Relaxed structures from a DFT study of the gas-phase protolysis RhCp(CO)2 + HCOOH → Rh(HCOO)(CO)2 + CpH

They can include metastable forms and fragments. Learned potentials proposed many of the starting structures.

The reactants' complex (8 C, 7 H, 4 O and 1 Rh atoms, singlet), relaxed in ωB97X-D3(BJ):
20
pbc="F F F"
Rh 0.834 -0.424 -0.456
C 0.891 -0.737 1.736
H 0.781 -1.716 2.203
C -0.166 0.192 1.492
H -1.225 0.05 1.7
C 0.417 1.322 0.861
H -0.13 2.196 0.51
C 1.857 1.147 0.842
H 2.577 1.866 0.455
C 2.149 -0.111 1.397
H 3.136 -0.555 1.518
C 0.884 -2.172 -1.119
O 0.912 -3.246 -1.508
C 0.64 0.286 -2.177
O 0.519 0.737 -3.219
O -2.643 1.485 -0.368
C -3.143 0.494 -0.835
H -4.21 0.417 -1.127
O -2.517 -0.659 -1.074
H -1.562 -0.57 -0.831
